Relaxed structures: amorphous Ga17Se55Te28

A learned potential made each cell by melting and quenching, and DFT then relaxed it at 0 K.

A cell of the glass, with its volume free (Ga16Se53Te27), relaxed in r2SCAN+rVV10:
96
Lattice="14.4016 0 0 0 14.4016 0 0 0 14.4016" pbc="T T T"
Se 5.126 4.194 0.2
Te 8.083 9.113 0.246
Se 2.686 11.981 0.43
Se 1.389 4.226 1.02
Se 13.4 6.941 1.056
Se 11.176 7.499 1.329
Te 5.375 11.617 1.309
Se 0.214 0.329 1.361
Se 4.211 1.175 1.385
Te 3.026 7.004 1.752
Ga 2.492 13.955 1.797
Te 12.351 11.919 1.993
Te 1.206 10.574 2.235
Te 7.603 0.689 2.403
Se 10.139 5.664 2.395
Ga 0.696 2.495 2.462
Se 6.063 7.469 2.585
Te 8.026 11.891 2.82
Te 8.431 8.982 3.049
Se 3.183 9.283 3.085
Se 12.939 3.229 3.236
Se 6.693 5.379 3.24
Se 5.474 1.271 3.652
Se 11.899 10.274 3.865
Se 13.782 8.799 4.033
Te 9.739 1.341 4.06
Se 1.992 13.681 4.181
Te 2.3 1.866 4.541
Te 4.534 12.565 4.725
Te 11.025 6.263 4.826
Se 3.59 6.694 5.06
Se 7.142 12.489 5.088
Te 1.239 5.393 5.183
Te 5.157 4.729 5.368
Te 10.591 13.482 5.372
Te 13.133 3.572 5.742
Te 8.852 4.841 5.993
Se 7.323 8.62 6.125
Ga 13.744 8.947 6.516
Te 0.24 1.428 6.653
Se 7.115 2.166 6.658
Se 4.834 14.024 6.826
Se 12.686 11.04 7.049
Te 9.182 9.961 7.123
Se 1.69 9.227 7.196
Se 12.39 7.205 7.475
Se 1.603 5.174 7.738
Te 6.83 6.479 7.844
Se 9.854 13.64 7.779
Se 10.188 3.881 7.932
Te 4.949 2.459 8.007
Se 1.705 12.776 8.218
Se 5.032 10.483 8.253
Te 7.708 12.067 8.388
Se 13.05 0.053 8.535
Ga 2.255 7.384 8.665
Ga 4.103 12.628 8.721
Ga 8.18 2.777 8.785
Ga 13.858 5.957 8.869
Ga 1.016 10.63 9.18
Se 13.033 10.683 9.358
Se 6.268 4.111 9.577
Te 8.864 7.358 9.608
Se 4.352 7.167 9.725
Se 12.958 4.048 9.817
Ga 0.675 14.202 9.889
Se 11.407 0.964 9.983
Se 2.038 1.698 10.061
Se 8.388 0.947 10.315
Se 0.492 7.595 10.353
Ga 4.347 9.528 10.366
Se 8.477 11.68 10.742
Se 4.885 13.649 10.685
Ga 0.476 3.246 10.966
Te 9.402 5.098 11.068
Se 2.261 10.378 11.169
Se 2.334 4.688 11.721
Ga 6.233 12.03 11.814
Ga 12.389 0.587 12.129
Se 14.267 13.342 12.06
Te 7.27 1.772 12.43
Se 5.628 9.793 12.364
Ga 1.088 6.597 12.558
Se 13.655 2.534 12.974
Te 5.865 6.104 13.084
Se 13.245 6.198 13.201
Se 3.162 1.125 13.286
Se 8.368 5.766 13.331
Ga 0.808 0.759 13.445
Te 9.624 2.359 13.793
Ga 2.969 3.495 13.777
Se 2.705 7.958 13.773
Se 10.789 0.078 13.85
Se 6.411 13.24 13.982
Se 9.366 11.237 14.075
Se 11.691 10.723 14.252

A cell of the glass, with its volume free (Ga18Se57Te29), relaxed in r2SCAN+rVV10:
104
Lattice="14.7584 0 0 0 14.7584 0 0 0 14.7584" pbc="T T T"
Te 1.013 3.925 0.064
Se 13.348 6.339 0.209
Se 6.121 5.081 0.261
Ga 10.597 1.462 0.418
Se 2.637 6.402 0.356
Ga 0.562 7.703 0.456
Ga 7.611 6.984 0.876
Te 14.311 1.669 0.986
Se 3.292 3.125 0.996
Se 3.564 9.984 0.965
Te 7.347 10.755 1.107
Se 2.974 13.93 1.247
Se 14.571 11.741 1.344
Se 8.885 2.919 1.468
Se 11.259 14.675 2.119
Ga 9.867 5.106 2.168
Se 10.951 8.707 2.309
Ga 1.715 10.611 2.313
Te 10.953 11.244 2.44
Se 0.457 8.51 2.815
Te 2.192 1.134 2.895
Te 5.3 10.089 2.886
Se 7.688 13.542 3.066
Se 11.949 5.089 3.228
Se 7.973 6.372 3.229
Te 5.502 0.002 3.336
Se 0.651 4.905 3.522
Te 13.318 11.961 3.607
Te 9.639 0.454 3.996
Se 4.198 6.639 4.044
Ga 1.881 6.933 4.004
Ga 9.363 8.262 4.038
Se 2.19 11.881 4.268
Se 2.003 3.437 4.724
Se 7.813 9.981 4.676
Se 0.725 14.641 4.796
Se 5.953 3.184 5.116
Te 13.725 1.696 5.317
Ga 4.115 4.664 5.329
Ga 11.237 5.399 5.459
Se 4.456 13.86 5.485
Te 3.418 10.093 5.552
Te 9.604 11.551 5.707
Se 11.723 0.362 5.835
Se 9.482 3.751 6.017
Se 10.649 7.722 6.071
Te 0.819 7.169 6.513
Ga 7.256 4.511 6.633
Se 6.831 6.818 6.78
Se 7.847 0.228 6.904
Se 1.29 9.628 6.955
Te 12.844 11.203 6.972
Se 12.797 4.687 7.134
Te 4.983 0.737 7.442
Te 7.919 12.423 7.717
Te 14.651 13.191 7.727
Te 0.772 2.745 7.772
Se 3.741 4.767 7.762
Ga 8.882 7.407 7.781
Se 3.035 6.947 7.884
Ga 10.75 3.923 8.116
Se 2.382 0.853 8.408
Se 7.796 9.431 8.787
Se 6.874 3.471 8.852
Ga 8.366 1.506 8.959
Se 3.196 11.523 9.062
Se 11.775 11.03 9.309
Se 10.63 1.983 9.44
Se 9.975 5.943 9.439
Te 4.885 13.423 9.549
Se 13.775 8.06 9.617
Se 11.103 13.23 9.8
Te 0.96 12.263 10.066
Te 14.263 2.341 10.177
Ga 7.947 5.021 10.419
Se 7.259 0.197 10.659
Te 1.142 7.96 10.666
Te 8.826 10.637 10.853
Se 13.81 4.72 11.03
Se 12.859 13.985 11.148
Se 6.615 6.756 11.261
Se 1.179 5.523 11.688
Se 4.636 3.306 11.84
Se 6.223 10.902 11.758
Ga 6.692 1.931 12.209
Se 8.699 3.385 12.163
Se 9.75 8.912 12.306
Se 2.19 0.83 12.567
Ga 5.298 5.486 12.748
Se 12.721 6.917 12.782
Te 12.598 9.545 12.907
Se 3.505 7.1 13.04
Se 9.558 0.455 13.231
Te 0.649 9.615 13.384
Te 12.581 12.751 13.405
Te 9.756 12.741 13.628
Te 6.383 12.525 13.667
Ga 3.96 1.884 13.804
Se 12.514 2.529 14.129
Se 6.104 0.993 14.328
Ga 8.3 4.293 14.321
Te 1.143 13.993 14.252
Se 6.781 8.788 14.355
Se 9.755 6.212 14.715

A cell of the glass, with its volume free (Ga16Se53Te27), relaxed in r2SCAN+rVV10:
96
Lattice="14.2361 0 0 0 14.2361 0 0 0 14.2361" pbc="T T T"
Se 8.366 2.834 0.433
Te 4.141 4.163 0.363
Se 5.746 10.016 0.477
Te 9.886 9.997 0.665
Te 8.879 7.521 0.876
Se 1.538 9.225 0.85
Ga 4.608 12.097 0.952
Se 6.093 13.918 1.175
Te 11.896 5.884 1.251
Se 14.066 12.504 1.623
Se 10.337 13.678 1.649
Se 0.057 4.755 1.669
Se 2.349 1.037 1.791
Ga 14.101 10.152 2.274
Ga 4.649 1.098 2.438
Se 5.412 3.371 2.437
Se 2.986 7.451 2.727
Se 11.929 9.203 2.655
Ga 1.897 13.16 2.818
Se 3.463 11.414 2.929
Ga 12.385 13.668 2.949
Se 8.403 10.972 3.092
Se 13.14 1.667 3.229
Te 10.483 3.785 3.392
Se 8.932 0.26 3.536
Se 8.242 5.058 3.71
Te 7.251 8.776 3.658
Se 4.696 6.459 4.105
Se 13.308 6.53 4.256
Ga 1.206 7.638 4.384
Se 1.969 3.307 4.629
Se 0.589 10.023 4.626
Se 5.103 0.659 4.813
Ga 9.488 12.422 4.819
Ga 12.365 10.111 4.893
Ga 0.425 1.499 5.076
Se 10.02 1.736 5.103
Se 11.913 12.533 5.057
Te 8.903 7.085 5.202
Se 1.237 13.441 5.178
Ga 3.869 2.546 5.855
Te 13.744 4.593 6.018
Ga 3.468 13.604 6.122
Te 4.475 7.946 6.157
Te 7.418 3.309 6.495
Se 2.122 6.843 6.52
Se 5.181 4.419 6.567
Te 11.017 4.637 6.749
Se 11.058 9.187 6.659
Se 8.459 12.386 6.895
Se 4.325 11.585 7.045
Se 13.664 1.842 7.265
Se 3.48 1.133 7.827
Ga 10.199 11.119 7.924
Se 0.833 10.436 8.174
Te 6.91 1.343 8.389
Ga 1.434 8.192 8.589
Te 9.584 1.005 8.731
Ga 1.341 1.874 8.709
Te 7.183 8.797 8.808
Se 11.95 12.483 8.87
Se 8.268 6.48 8.95
Se 11.684 4.285 9.218
Se 3.675 7.867 9.321
Se 1.857 4.129 9.426
Te 3.518 11.859 9.443
Ga 13.18 10.615 9.554
Se 13.998 6.814 9.684
Te 11.856 8.247 9.688
Se 9.067 10.137 9.84
Se 9.782 3.221 10.104
Se 5.562 4.869 10.104
Se 0.818 0.211 10.381
Se 5.675 12.674 10.626
Se 5.035 0.635 11.201
Te 3.639 3.629 11.196
Se 8.888 6.324 11.23
Te 13.182 1.675 11.323
Te 3.705 9.222 11.455
Se 10.074 12.989 11.468
Ga 7.022 4.988 12.026
Se 11.564 8.782 12.265
Te 13.5 10.508 12.366
Se 7.377 2.646 12.535
Se 3.049 7.12 12.881
Te 3.132 0.563 13.008
Te 8.092 13.345 13.033
Te 7.581 10.538 13.052
Te 0.584 7.705 13.212
Te 11.975 12.826 13.182
Se 11.377 4.697 13.29
Se 2.968 12.339 13.341
Se 14.01 1.714 13.708
Se 0.707 3.943 13.855
Te 5.997 6.175 14.118
Te 10.803 2.331 14.152

A cell of the glass, with its volume free (Ga18Se57Te29), relaxed in r2SCAN+rVV10:
104
Lattice="14.6517 0 0 0 14.6517 0 0 0 14.6517" pbc="T T T"
Se 9.778 11.619 0.343
Te 1.316 2.128 0.495
Se 13.504 11.415 0.535
Ga 5.956 5.503 0.635
Te 5.988 13.348 0.657
Se 0.941 8.554 0.757
Se 11.419 7.936 0.886
Se 8.019 10.258 1.142
Se 4.939 3.404 1.202
Ga 2.514 6.762 1.223
Se 4.781 7.647 1.197
Se 14.086 4.88 1.266
Ga 13.717 7.23 1.469
Ga 11.522 10.396 1.464
Se 8.885 1.375 1.744
Se 8.079 5.767 1.707
Se 4.365 0.462 2.447
Te 0.397 10.989 2.482
Te 10.238 14.065 2.692
Se 0.183 0.095 2.892
Se 2.387 5.31 3.17
Te 13.168 1.956 3.275
Te 5.202 11.466 3.299
Se 3.34 13.249 3.423
Te 7.457 4.175 3.564
Ga 4.9 7.881 3.625
Se 11.261 10.432 3.839
Se 13.639 7.295 3.919
Se 13.841 12.908 3.998
Te 3.094 2.122 4.231
Se 6.906 9.087 4.207
Ga 13.463 9.671 4.257
Ga 1.367 6.998 4.537
Se 2.863 8.862 4.502
Te 5.228 5.425 4.772
Se 14.403 3.509 4.916
Te 6.885 14.538 4.959
Te 10.8 0.437 5.184
Te 10.417 4.1 5.362
Te 9.958 6.91 5.403
Se 2.557 0.466 6.074
Se 1.074 12.039 6.159
Te 6.203 2.282 6.406
Se 14.457 10.039 6.44
Te 4.878 12.121 6.447
Se 8.811 13.842 6.38
Te 6.05 9.421 6.705
Te 12.7 3.615 6.84
Se 0.813 6.4 6.834
Te 7.314 6.393 7.045
Te 13.514 14.022 7.638
Te 2.583 8.16 7.839
Te 3.347 5.439 7.937
Se 2.708 11.501 7.892
Te 1.784 2.086 7.976
Ga 10.342 7.22 8.066
Se 11.505 11.011 8.353
Te 9.225 9.679 8.544
Se 7.151 1.613 8.636
Se 11.38 0.369 8.708
Se 9.061 5.301 8.708
Se 6.303 12.637 8.662
Se 12.656 7.431 8.776
Se 5.733 5.404 8.992
Se 0.654 0.188 9.259
Se 4.849 9.48 9.348
Se 5.531 0.043 9.412
Ga 11.043 12.968 9.911
Ga 12.66 9.586 10.018
Se 0.383 4.345 10.139
Se 11.276 3.869 10.241
Ga 12.942 5.549 10.369
Te 1.353 7.945 10.389
Te 6.346 7.775 10.462
Te 0.358 10.494 10.615
Se 8.904 12.738 10.887
Ga 9.199 10.42 11.178
Se 2.934 13.208 11.222
Se 12.842 13.042 11.587
Se 3.584 2.553 11.818
Se 9.484 6.854 11.847
Te 12.263 0.879 11.864
Se 7.967 3.017 12.009
Ga 9.835 4.525 12.067
Se 11.408 9.963 12.115
Te 4.047 6.828 12.219
Se 4.357 11.557 12.186
Te 0.09 2.876 12.268
Se 7.19 9.728 12.376
Se 9.281 1.132 12.495
Se 13.399 6.654 12.5
Ga 3.735 0.34 12.656
Se 6.045 5.364 12.902
Ga 11.282 7.712 13.1
Se 6.076 14.633 13.143
Ga 13.21 4.539 13.749
Se 2.218 5.573 13.749
Ga 3.41 3.438 14.034
Se 8.155 8.541 14.228
Se 10.841 4.234 14.275
Se 12.343 0.513 14.442
Se 4.176 11.574 14.494
Se 2.231 14.53 14.534
Ga 10.356 1.838 14.576

A cell of the glass, with its volume free (Ga16Se53Te27), relaxed in r2SCAN+rVV10:
96
Lattice="14.3564 0 0 0 14.3564 0 0 0 14.3564" pbc="T T T"
Se 10.352 7.83 0.004
Se 12.315 11.372 0.185
Se 8.42 5.172 0.293
Se 13.444 0.713 0.484
Te 3.745 6.93 0.649
Se 8.198 10.791 0.638
Te 13.339 3.218 0.775
Se 2.768 0.283 0.944
Ga 8.606 1.158 0.901
Se 14.146 7.773 0.924
Ga 10.148 12.281 0.928
Ga 12.179 9.087 1.108
Se 6.739 14.232 1.664
Se 3.986 4.617 1.897
Ga 9.264 8.993 1.892
Se 10.304 2.217 2.134
Ga 9.418 4.363 2.398
Te 2.811 8.839 2.42
Se 4.978 10.128 2.897
Te 6.25 6.123 2.983
Se 0.565 11.447 3.034
Se 10.393 13.326 3.033
Se 3.767 13.953 2.985
Se 11.277 5.668 3.103
Se 11.175 9.65 3.18
Ga 8.035 13.325 3.397
Te 1.183 3.264 3.537
Se 7.981 8.01 3.693
Se 7.623 4.257 4.163
Te 1.46 13.714 4.245
Se 7.925 11.064 4.419
Ga 10.082 7.044 4.56
Te 3.647 2.535 4.777
Te 3.647 6.524 4.885
Se 13.958 10.579 4.947
Te 13.396 2.328 4.957
Ga 5.617 10.819 5.144
Se 7.209 14.296 5.533
Se 9.695 1.946 5.789
Se 1.525 9.51 5.834
Se 5.071 13.136 5.784
Te 0.772 7.047 6.076
Se 11.086 8.593 6.097
Se 11.077 12.507 6.072
Se 4.403 4.56 6.305
Se 8.821 5.769 6.324
Ga 8.702 12.368 6.345
Se 2.063 12.759 6.41
Se 12.864 4.319 6.552
Ga 10.508 3.95 6.759
Se 5.407 9.01 6.767
Se 2.202 1.557 7.411
Ga 8.608 1.792 7.915
Se 6.206 1.868 7.858
Te 10.026 7.513 8.132
Se 11.731 11.518 8.135
Te 2.036 3.996 8.302
Se 12.521 1.228 8.418
Se 7.638 12.018 8.435
Te 7.211 9.543 8.538
Te 14.267 7.648 8.792
Te 2.596 9.584 8.921
Se 9.564 3.835 9.048
Se 12.177 6.141 9.086
Te 0.933 0.154 9.273
Se 6.679 6.42 9.321
Ga 11.55 13.548 9.28
Se 9.324 0.189 9.72
Ga 10.881 2.068 10.02
Te 5.889 3.163 10.009
Te 14.099 3.638 10.002
Te 4.262 6.149 10.217
Se 2.843 13.063 10.378
Se 1.344 11.193 10.46
Se 3.846 8.551 10.94
Se 9.835 10.56 11.214
Se 0.925 1.731 11.318
Se 7.943 6.385 11.332
Se 12.772 13.233 11.428
Te 4.465 1.302 11.489
Se 13.291 9.05 11.646
Te 5.343 11.482 11.812
Te 0.63 5.503 11.983
Te 6.538 13.899 12.095
Se 11.453 2.746 12.188
Ga 11.948 11.035 12.158
Se 6.989 8.11 12.617
Ga 11.854 0.56 13.045
Ga 8.972 9.406 13.057
Te 0.848 9.087 13.342
Te 7.502 3.083 13.628
Se 9.65 13.98 13.577
Se 1.167 3.833 13.821
Te 4.639 3.219 14.067
Se 4.186 11.216 14.087
Te 1.951 12.429 14.263

A cell of the glass, with its volume free (Ga18Se57Te29), relaxed in r2SCAN+rVV10:
104
Lattice="14.7014 0 0 0 14.7014 0 0 0 14.7014" pbc="T T T"
Ga 5.452 10.079 0.136
Te 12.124 6.573 0.205
Te 13.951 8.675 0.397
Te 10.465 3.509 0.522
Se 3.209 9.405 0.702
Se 5.372 12.462 0.723
Ga 8.313 7.262 0.756
Se 11.628 14.6 0.766
Te 1.381 6.848 0.854
Te 4.713 2.882 1.127
Se 14.69 4.698 1.207
Se 1.601 13.098 1.314
Se 7.161 9.273 1.664
Te 2.214 0.765 1.926
Se 7.081 2.929 2.087
Te 10.834 10.084 2.38
Te 9.373 12.461 2.384
Se 4.966 6.126 2.731
Se 9.093 6.08 2.674
Se 11.324 3.534 2.959
Se 3.571 9.82 2.999
Te 13.326 1.988 3.191
Ga 5.482 8.386 3.243
Ga 7.011 5.065 3.255
Se 0.16 10.347 3.457
Se 12.463 7.304 3.583
Te 0.072 4.32 3.827
Te 12.7 11.517 3.939
Te 7.33 0.419 3.973
Ga 14.428 8.247 4.615
Se 1.649 6.801 4.676
Se 3.538 3.881 4.845
Se 8.967 11.524 4.808
Se 1.37 0.687 5.145
Se 9.019 1.902 5.168
Se 5.08 12.341 5.279
Se 11.867 6.045 5.475
Te 6.686 8.68 5.546
Se 11.013 0.721 5.579
Se 7.206 4.871 5.764
Se 2.556 10.336 6.109
Te 7.321 13.152 6.114
Ga 2.1 2.679 6.304
Ga 4.819 5.243 6.269
Te 10.01 7.559 6.42
Se 5.383 1.043 6.597
Se 13.969 12.264 6.83
Se 4.72 7.666 6.862
Se 0.164 4.021 7.022
Ga 0.934 6.391 6.973
Se 13.978 8.271 7.049
Te 10.987 10.129 7.048
Ga 0.857 14.016 7.004
Ga 6.614 2.993 7.241
Ga 3.856 11.886 7.328
Ga 0.603 10.313 7.432
Te 10.543 13.716 7.435
Se 13.849 0.639 8.301
Te 3.618 1.696 8.412
Te 9.744 4.978 8.355
Se 4.883 4.168 8.517
Se 2.71 13.692 8.52
Se 8.568 2.533 8.563
Se 2.423 6.686 8.832
Se 8.116 8.501 8.997
Se 4.974 10.612 9.105
Te 6.072 7.116 9.235
Se 11.949 4.2 9.291
Te 7.8 11.097 9.26
Se 10.526 10.681 9.473
Te 0.198 2.417 9.768
Se 0.983 10.566 9.752
Te 10.926 0.12 9.965
Ga 1.519 8.339 10.305
Te 14.087 13.326 10.632
Se 8.491 14.436 10.701
Ga 7.767 2.05 10.821
Se 14.162 7.688 11.447
Ga 4.717 11.46 11.361
Se 5.6 13.666 11.549
Se 5.677 2.789 11.625
Se 14.519 0.839 11.833
Te 8.122 5.961 11.826
Te 11.804 4.596 11.874
Te 3.282 5.685 11.97
Te 14.66 5.33 12.11
Se 3.153 8.225 12.147
Se 9.181 3.626 12.173
Se 2.634 11.398 12.486
Se 6.319 9.889 12.566
Se 3.56 0.309 13.045
Se 14.127 12.386 13.058
Se 8.268 11.301 13.228
Se 12.037 11.379 13.222
Te 10.49 13.399 13.488
Ga 6.829 13.186 13.591
Ga 5.652 1.56 13.673
Se 6.817 6.081 13.975
Se 12.153 1.874 14.228
Se 10.235 8.189 14.249
Se 2.01 1.781 14.309
Ga 3.263 12.834 14.284
Se 7.687 0.539 14.405
Se 3.62 5.326 14.427
